Relaxed structures: Fm-3m Pt(110) on I4/mmm Gd2BiO2(101)

5 cells of Pt(110) on 2 of Gd2BiO2(101), with [001] along [010]; the film is strained by +1.0% and −1.4% in the plane and +0.6% along its normal. The learned potential PET-MAD placed the film on the substrate, for up to three pairs of terminations. DFT then relaxed up to 6 Å on each side of the interface, with the rest of the substrate held and the rest of the film rigid, and the same atoms of each slab alone.

The interface (Bi8Gd16O16Pt45), relaxed in r2SCAN+rVV10:
85
Lattice="3.8821 0 0 0 14.058 0 0 0 40.32" pbc="T T F"
O 3.878 0.632 6.928
O 1.937 7.662 6.928
Gd 1.937 1.556 7.377
Gd 3.878 8.585 7.377
Gd 1.938 6.052 8.552
Gd 3.879 13.081 8.552
O 1.937 0.037 8.826
O 3.878 7.066 8.826
Bi 3.866 3.372 9.437
Bi 1.925 10.401 9.437
O 1.939 6.543 10.665
O 3.88 13.572 10.665
Gd 1.938 0.564 11.067
Gd 3.879 7.593 11.067
Gd 1.941 4.843 12.178
Gd 0 11.872 12.178
O 0 5.927 12.489
O 1.941 12.956 12.489
Bi 0 2.144 13.422
Bi 1.941 9.173 13.422
O 1.941 5.391 14.355
O 0 12.419 14.355
Gd 0 6.474 14.666
Gd 1.941 13.503 14.666
Gd 1.941 3.667 15.799
O 0 4.746 16.041
Gd 0.001 10.817 16.046
O 1.941 11.913 16.345
Bi 0 1.021 17.333
Bi 1.941 8.191 17.394
O 1.942 4.437 17.888
Gd 0 5.484 18.104
O 0.001 11.28 18.326
Gd 1.942 12.343 18.578
Gd 1.942 3.086 19.687
O 0.001 4.022 19.717
Gd 0.001 9.742 20.166
O 1.942 10.813 20.248
Bi 0.004 0.57 20.983
Bi 0.005 6.434 21.123
Pt 1.946 7.968 22.343
Pt 1.945 2.185 22.423
Pt 1.945 4.987 22.443
Pt 1.946 10.688 22.391
Pt 1.945 13.381 22.413
Pt 0.004 9.259 23.747
Pt 0.004 3.598 23.752
Pt 0.004 12.075 23.783
Pt 0.004 0.808 23.898
Pt 0.004 6.447 23.902
Pt 1.945 10.664 25.134
Pt 1.945 2.226 25.247
Pt 1.945 5.012 25.241
Pt 1.945 7.872 25.215
Pt 1.945 13.459 25.244
Pt 0.004 0.808 26.638
Pt 0.004 3.628 26.588
Pt 0.004 6.456 26.619
Pt 0.004 9.267 26.576
Pt 0.004 12.05 26.593
Pt 1.945 2.223 28.006
Pt 1.945 5.035 28.006
Pt 1.945 7.846 28.006
Pt 1.945 10.658 28.006
Pt 1.945 13.469 28.006
Pt 0.004 0.817 29.374
Pt 0.004 3.629 29.374
Pt 0.004 6.44 29.374
Pt 0.004 9.252 29.374
Pt 0.004 12.063 29.374
Pt 1.946 2.223 30.769
Pt 1.946 5.035 30.769
Pt 1.946 7.846 30.769
Pt 1.946 10.658 30.769
Pt 1.946 13.47 30.769
Pt 0.008 0.817 32.263
Pt 0.008 3.628 32.263
Pt 0.008 6.44 32.263
Pt 0.008 9.251 32.263
Pt 0.009 12.063 32.263
Pt 1.951 2.221 33.458
Pt 1.951 5.033 33.458
Pt 1.951 7.845 33.458
Pt 1.951 10.656 33.458
Pt 1.951 13.468 33.458

The strained slab of Fm-3m Pt(110) alone (Pt45), relaxed in r2SCAN+rVV10:
45
Lattice="3.8821 0 0 0 14.058 0 0 0 24" pbc="T T F"
Pt 1.948 2.243 6.589
Pt 1.948 5.055 6.589
Pt 1.948 7.866 6.589
Pt 1.948 10.678 6.589
Pt 1.948 13.489 6.589
Pt 0.007 0.837 7.771
Pt 0.007 3.648 7.771
Pt 0.007 6.46 7.772
Pt 0.007 9.271 7.771
Pt 0.007 12.083 7.771
Pt 1.947 2.241 9.265
Pt 1.947 5.053 9.266
Pt 1.947 7.865 9.266
Pt 1.947 10.676 9.266
Pt 1.947 13.488 9.266
Pt 0.006 0.835 10.613
Pt 0.006 3.647 10.613
Pt 0.006 6.459 10.613
Pt 0.006 9.27 10.613
Pt 0.006 12.082 10.613
Pt 1.946 2.241 12.008
Pt 1.946 5.053 12.008
Pt 1.946 7.865 12.008
Pt 1.946 10.676 12.008
Pt 1.946 13.488 12.008
Pt 0.005 0.836 13.376
Pt 0.005 3.647 13.376
Pt 0.005 6.459 13.376
Pt 0.005 9.27 13.376
Pt 0.005 12.082 13.376
Pt 1.947 2.242 14.771
Pt 1.947 5.053 14.771
Pt 1.947 7.865 14.771
Pt 1.947 10.677 14.771
Pt 1.947 13.488 14.771
Pt 0.01 0.835 16.264
Pt 0.01 3.647 16.264
Pt 0.01 6.458 16.264
Pt 0.01 9.27 16.264
Pt 0.01 12.082 16.264
Pt 1.953 2.24 17.46
Pt 1.953 5.051 17.46
Pt 1.953 7.863 17.46
Pt 1.953 10.675 17.46
Pt 1.953 13.486 17.46

The interface (Bi8Gd16O16Pt45), relaxed in r2SCAN+rVV10:
85
Lattice="3.8821 0 0 0 14.058 0 0 0 40.32" pbc="T T F"
O 0 6.394 7.126
O 1.941 13.424 7.126
Gd 1.943 5.443 7.192
Gd 0.002 12.472 7.192
Bi 3.877 2.952 8.477
Bi 1.936 9.981 8.477
O 1.94 6.301 9.097
O 3.881 13.33 9.097
Gd 1.939 0.32 9.251
Gd 3.88 7.349 9.251
Gd 1.941 4.796 10.753
Gd 3.882 11.825 10.753
O 3.881 5.925 10.961
O 1.94 12.954 10.961
Bi 0 2.144 11.896
Bi 1.941 9.173 11.896
O 1.941 5.391 12.829
O 0 12.419 12.829
Gd 0 6.474 13.141
Gd 1.941 13.503 13.141
Gd 1.941 3.771 14.383
Gd 0 10.8 14.383
O 0 4.854 14.695
O 1.941 11.883 14.695
Bi 1.963 8.15 15.436
Bi 3.862 1.121 15.567
O 0.118 11.453 16.531
O 1.802 4.333 16.562
Gd 3.75 5.428 16.841
Gd 2.055 12.498 16.832
Gd 0.249 9.711 17.975
Gd 1.663 2.766 18.208
O 2.177 10.82 18.299
O 3.61 3.784 18.369
Bi 1.725 7.217 19.418
Bi 0.537 13.972 19.975
O 0.414 9.975 20.179
O 1.528 3.593 20.296
Gd 3.404 4.721 20.433
Gd 2.422 11.027 20.527
Pt 1.075 6.776 22.105
Pt 0.93 1.122 22.344
Pt 0.848 9.549 22.32
Pt 0.801 12.488 22.319
Pt 1.141 3.821 22.41
Pt 3.025 5.387 23.506
Pt 2.882 8.129 23.573
Pt 2.796 10.999 23.583
Pt 2.968 2.489 23.698
Pt 2.819 13.804 23.687
Pt 1.014 3.976 25.01
Pt 0.992 6.745 24.952
Pt 0.922 9.542 24.984
Pt 0.896 12.351 25.033
Pt 0.954 1.135 25.087
Pt 2.904 2.551 26.443
Pt 2.922 5.368 26.383
Pt 2.893 8.143 26.394
Pt 2.872 10.944 26.403
Pt 2.878 13.767 26.434
Pt 0.95 1.126 27.807
Pt 0.95 3.937 27.807
Pt 0.95 6.749 27.807
Pt 0.95 9.561 27.807
Pt 0.95 12.372 27.807
Pt 2.891 2.532 29.175
Pt 2.891 5.343 29.175
Pt 2.891 8.155 29.175
Pt 2.891 10.966 29.175
Pt 2.891 13.778 29.175
Pt 0.951 1.126 30.57
Pt 0.951 3.938 30.57
Pt 0.951 6.75 30.57
Pt 0.951 9.561 30.57
Pt 0.951 12.373 30.57
Pt 2.896 2.531 32.064
Pt 2.896 5.343 32.064
Pt 2.896 8.154 32.064
Pt 2.896 10.966 32.064
Pt 2.896 13.777 32.064
Pt 0.956 1.124 33.259
Pt 0.956 3.936 33.259
Pt 0.956 6.748 33.259
Pt 0.956 9.559 33.259
Pt 0.956 12.371 33.259

The interface (Bi8Gd16O16Pt45), relaxed in r2SCAN+rVV10:
85
Lattice="3.8821 0 0 0 14.058 0 0 0 40.32" pbc="T T F"
Bi 3.876 3.99 7.291
Bi 1.935 11.019 7.291
O 3.878 0.405 7.434
O 1.937 7.434 7.434
Gd 1.935 1.353 7.71
Gd 3.876 8.382 7.71
Gd 1.937 5.974 9.059
Gd 3.878 13.003 9.059
O 1.938 0.004 9.391
O 3.879 7.033 9.391
Bi 0.004 3.176 10.286
Bi 1.945 10.205 10.286
O 1.94 6.472 11.243
O 3.881 13.501 11.243
Gd 1.938 0.499 11.566
Gd 3.879 7.528 11.566
Gd 1.941 4.843 12.764
Gd 0 11.872 12.764
O 0 5.927 13.075
O 1.941 12.956 13.075
Bi 0 2.144 14.008
Bi 1.941 9.173 14.008
O 1.941 5.391 14.941
O 0 12.419 14.941
Gd 0 6.474 15.252
Gd 1.941 13.503 15.252
Gd 2.023 3.825 16.528
Gd 3.816 10.878 16.564
O 0.085 4.901 16.834
O 1.876 11.961 16.909
Bi 1.88 8.147 17.376
Bi 0.126 1.01 17.797
O 2.114 4.466 18.674
O 3.737 11.225 18.768
Gd 0.183 5.501 19.04
Gd 1.792 12.203 19.262
Gd 3.638 9.219 19.922
Gd 2.239 2.67 20.08
O 0.247 3.743 20.328
O 1.732 10.188 20.275
Pt 0.94 7.123 21.87
Pt 0.99 12.802 22.053
Pt 0.932 1.407 22.186
Pt 0.938 4.325 22.177
Pt 1.062 10.05 22.222
Pt 2.883 5.798 23.301
Pt 2.958 8.523 23.277
Pt 2.894 0.086 23.416
Pt 2.887 2.883 23.386
Pt 2.963 11.449 23.416
Pt 0.978 7.183 24.74
Pt 0.976 4.394 24.794
Pt 0.988 9.964 24.806
Pt 0.964 1.57 24.885
Pt 0.986 12.792 24.872
Pt 2.919 0.149 26.212
Pt 2.919 2.999 26.211
Pt 2.918 5.798 26.173
Pt 2.923 8.566 26.174
Pt 2.925 11.372 26.217
Pt 0.98 1.557 27.604
Pt 0.98 4.368 27.604
Pt 0.98 7.18 27.604
Pt 0.98 9.991 27.604
Pt 0.98 12.803 27.604
Pt 2.921 0.151 28.972
Pt 2.921 2.962 28.972
Pt 2.921 5.774 28.972
Pt 2.921 8.586 28.972
Pt 2.921 11.397 28.972
Pt 0.981 1.557 30.367
Pt 0.981 4.369 30.367
Pt 0.981 7.18 30.367
Pt 0.981 9.992 30.367
Pt 0.981 12.803 30.367
Pt 2.925 0.15 31.861
Pt 2.925 2.962 31.861
Pt 2.925 5.774 31.861
Pt 2.925 8.585 31.861
Pt 2.925 11.397 31.861
Pt 0.986 1.555 33.056
Pt 0.986 4.367 33.056
Pt 0.986 7.178 33.056
Pt 0.986 9.99 33.056
Pt 0.986 12.802 33.056
